Relaxed point defects in YGe (Cmcm)

Each is one defect in a periodic cell, named by the atoms that it adds and removes. Nearby atoms may have rearranged, and its site needn't be the most stable one. Unless it was free, the lattice is the bulk crystal's, which may come from another functional.

Ga in place of one Y atom (GaGe24Y23), relaxed in r2SCAN:
48
Lattice="-8.5412 0 3.9797 8.5412 0 7.9594 -6.4059 11.5613 3.9797" pbc="T T T"
Ga 0.011 2.195 2.278
Y -2.18 4.344 2.945
Ge -2.141 0.897 2.954
Ge 2.154 0.887 2.958
Y -4.232 1.525 4.948
Ge -8.536 4.156 4.866
Ge -0.001 4.219 4.895
Ge -4.283 4.305 4.927
Y -4.277 7.257 4.938
Y -8.54 7.21 4.951
Ge -8.547 10.732 4.955
Y 0.003 1.454 5.112
Ge 6.439 0.815 6.946
Y -2.142 4.293 6.921
Y 2.143 4.287 6.922
Y -6.364 4.367 6.929
Ge -2.123 7.249 6.908
Ge -10.68 7.266 6.926
Ge -6.409 7.308 6.929
Y -10.656 10.04 6.95
Y -2.144 10.026 6.923
Y -6.404 10.1 6.913
Ge -2.168 0.839 6.99
Ge 2.146 0.81 6.986
Y 4.237 1.5 8.933
Ge -4.266 4.281 8.904
Ge 0.004 4.275 8.901
Ge 4.281 4.282 8.891
Y -8.536 7.232 8.908
Y -4.263 7.233 8.917
Y 0 7.228 8.913
Ge -12.812 10.733 8.933
Ge -8.521 10.71 8.938
Ge -4.28 10.678 8.929
Y -4.287 1.496 8.965
Y -0.004 1.488 8.968
Ge 2.113 0.816 10.926
Y -2.154 4.256 10.879
Y 2.163 4.293 10.874
Ge -6.408 7.229 10.893
Ge -2.118 7.221 10.918
Ge 2.118 7.279 10.919
Y -6.415 10.012 10.948
Y -2.138 10.011 10.931
Y 2.128 10.101 10.961
Y -4.278 7.238 12.897
Ge -4.263 10.647 12.933
Ge -8.566 10.655 12.926

Ga in place of one Ge atom (GaGe23Y24), relaxed in r2SCAN:
48
Lattice="-8.5412 0 3.9797 8.5412 0 7.9594 -6.4059 11.5613 3.9797" pbc="T T T"
Ge -2.131 0.83 2.976
Ge 2.139 0.872 2.992
Y -2.13 4.307 2.99
Y -8.534 1.515 4.977
Y -4.256 1.521 4.978
Y -0.003 1.523 4.978
Ge -8.541 4.299 4.975
Ge -4.267 4.299 4.981
Ge 0.003 4.302 4.982
Y -4.27 7.248 4.978
Y -8.538 7.275 4.977
Ga -8.534 10.705 4.977
Ge 6.412 0.829 6.977
Ge -2.13 0.857 6.967
Ge 2.142 0.87 6.962
Y -6.405 4.314 6.966
Y -2.13 4.327 6.965
Y 2.144 4.316 6.963
Ge -10.674 7.261 6.971
Ge -6.405 7.265 6.97
Ge -2.132 7.28 6.966
Y -10.679 10.044 6.974
Y -6.389 10.048 6.975
Y -2.129 10.058 6.967
Ge -4.264 4.302 8.95
Ge 0.007 4.299 8.948
Y -4.257 1.524 8.957
Y -0.004 1.521 8.955
Y 4.274 1.51 8.954
Ge 4.281 4.291 8.954
Y 0.005 7.25 8.954
Y -8.538 7.251 8.959
Y -4.267 7.252 8.957
Ge -12.808 10.715 8.959
Ge -8.534 10.715 8.954
Ge -4.264 10.713 8.957
Ge 2.14 0.865 10.946
Y -2.128 4.308 10.94
Y 2.14 4.311 10.945
Ge -6.4 7.274 10.947
Ge -2.131 7.263 10.942
Ge 2.139 7.261 10.943
Y -2.139 10.046 10.939
Y 2.152 10.045 10.939
Y -6.399 10.054 10.946
Y -4.265 7.245 12.936
Ge -8.534 10.715 12.939
Ge -4.261 10.713 12.934
